Relaxed surfaces of IrCsAs2Se6 (C2/m)

Miller indices refer to the conventional cell with roughly a = 9.7 Å, b = 9.8 Å, c = 6.6 Å, beta = 99.9°. A slab's termination, or an adsorbate's site, needn't be the most stable one. Unless it was free, the lattice is the bulk crystal's, which may come from another functional.

A (010) slab (6 As, 3 Cs, 3 Ir and 18 Se atoms), relaxed in r2SCAN+rVV10:
30
Lattice="6.6772 0 0 1.8249 9.3123 0 0 0 30.0761" pbc="T T F"
Se 1.398 1.216 8.151
Se 7.104 8.096 8.151
As 3.014 1.163 9.841
Se 5.162 2.037 9.802
Se 3.34 7.276 9.802
As 5.488 8.149 9.841
Ir 0 0 9.861
Cs 0.912 4.656 10.004
Se 1.41 1.21 11.57
Se 7.092 8.102 11.57
Se 6.194 3.411 13.336
Se 2.308 5.901 13.336
Cs 0 0 15.038
Se 2.428 2.625 15.038
As 4.567 3.496 15.038
Ir 0.912 4.656 15.038
As 3.935 5.817 15.038
Se 6.074 6.688 15.038
Se 6.194 3.411 16.74
Se 2.308 5.901 16.74
Se 1.41 1.21 18.506
Se 7.092 8.102 18.506
Cs 0.912 4.656 20.072
Ir 0 0 20.215
As 3.014 1.163 20.235
As 5.488 8.149 20.235
Se 5.162 2.037 20.274
Se 3.34 7.276 20.274
Se 1.398 1.216 21.926
Se 7.104 8.096 21.926

A (100) slab (6 As, 3 Cs, 3 Ir and 18 Se atoms), relaxed in r2SCAN+rVV10:
30
Lattice="6.6772 0 0 0 10.2338 0 0 0 29.7938" pbc="T T F"
Se 5.176 0 8.219
As 3.001 0 9.033
Se 1.362 1.7 9.091
Se 1.362 8.534 9.091
Cs 0.088 5.117 10.247
Ir 6.646 0 10.3
As 3.605 0 11.37
Se 5.23 1.701 11.517
Se 5.23 8.533 11.517
Se 1.503 0 12.315
Se 4.25 5.117 12.868
Se 0.479 3.413 13.65
Se 0.479 6.82 13.65
As 2.107 5.117 13.737
Cs 5.765 0 14.897
Ir 5.765 5.117 14.897
Se 4.374 3.413 16.144
As 2.745 5.117 16.057
Se 4.374 6.82 16.144
Se 0.603 5.117 16.926
Se 3.349 0 17.479
Se 6.3 1.701 18.276
Se 6.3 8.533 18.276
As 1.247 0 18.424
Ir 4.884 0 19.494
Cs 4.764 5.117 19.547
Se 3.49 1.7 20.703
Se 3.49 8.534 20.703
As 1.852 0 20.761
Se 6.353 0 21.574

A (130) slab (8 As, 4 Cs, 4 Ir and 24 Se atoms), relaxed in r2SCAN+rVV10 with the first 14 atoms held:
40
Lattice="6.6772 0 0 2.7374 14.8762 0 0 0 29.2404" pbc="T T F"
Se 6.221 4.352 12.261
Se 6.099 8.058 12.747
As 3.931 7.235 13.049
Ir 7.59 6.132 13.453
As 4.571 5.029 13.856
Se 2.404 4.206 14.158
Se 2.281 7.912 14.644
Se 3.194 12.853 14.596
Cs 6.677 1.76 15.054
Se 6.221 5.543 15.512
Se 7.134 10.484 15.464
Se 7.011 14.19 15.95
As 4.844 13.367 16.252
Ir 8.502 12.264 16.656
Se 1.349 0.756 7.937
Cs 7.404 4.667 8.56
Se 7.977 13.373 8.911
Se 5.108 2.101 9.055
As 2.961 1.348 9.52
Se 1.677 7.917 9.852
Ir 6.629 0.297 9.995
As 6.348 14.087 10.44
Se 4.193 13.29 10.788
Se 1.373 2.064 11.125
Se 2.237 6.33 11.398
Cs 8.323 10.903 11.999
Se 7.95 14.742 12.031
As 5.501 11.18 17.043
Se 3.355 10.394 17.431
Se 1.47 4.388 17.578
Se 3.209 14.013 17.8
Cs 7.632 8.005 18.282
Se 5.189 2.104 18.441
Se 7.08 11.764 18.664
Ir 6.799 3.796 19.42
As 3.175 4.695 19.363
Se 5.245 5.747 19.442
Se 1.468 1.771 19.811
As 3.699 2.516 20.275
Se 1.444 5.374 20.788

A (010) slab (8 As, 4 Cs, 4 Ir and 24 Se atoms), relaxed in r2SCAN+rVV10 with the first 16 atoms held:
40
Lattice="6.6772 0 0 1.8249 9.3123 0 0 0 35.193" pbc="T T F"
Cs 0 0 15.038
Se 2.404 2.605 15.038
As 4.571 3.482 15.038
Ir 0.912 4.656 15.038
As 3.931 5.83 15.038
Se 6.099 6.707 15.038
Se 6.221 3.395 16.769
Se 2.281 5.918 16.769
Se 1.369 1.261 18.424
Se 7.134 8.051 18.424
Ir 0 0 20.155
As 3.019 1.174 20.155
Se 5.186 2.051 20.155
Cs 0.912 4.656 20.155
Se 3.316 7.262 20.155
As 5.483 8.138 20.155
Se 1.399 1.216 8.147
Se 7.103 8.097 8.147
As 3.014 1.163 9.838
Se 5.163 2.037 9.798
Se 3.34 7.276 9.798
As 5.488 8.149 9.838
Ir 0 0 9.857
Cs 0.912 4.656 10.005
Se 1.409 1.209 11.567
Se 7.093 8.103 11.567
Se 6.195 3.408 13.34
Se 2.307 5.904 13.34
Se 1.394 1.248 21.853
Se 7.108 8.064 21.853
Se 6.18 3.447 23.626
Se 2.322 5.865 23.626
Cs 0 0 25.188
Ir 0.912 4.656 25.336
Se 2.427 2.619 25.395
As 4.576 3.493 25.355
As 3.926 5.819 25.355
Se 6.075 6.693 25.395
Se 6.19 3.441 27.046
Se 2.312 5.872 27.046
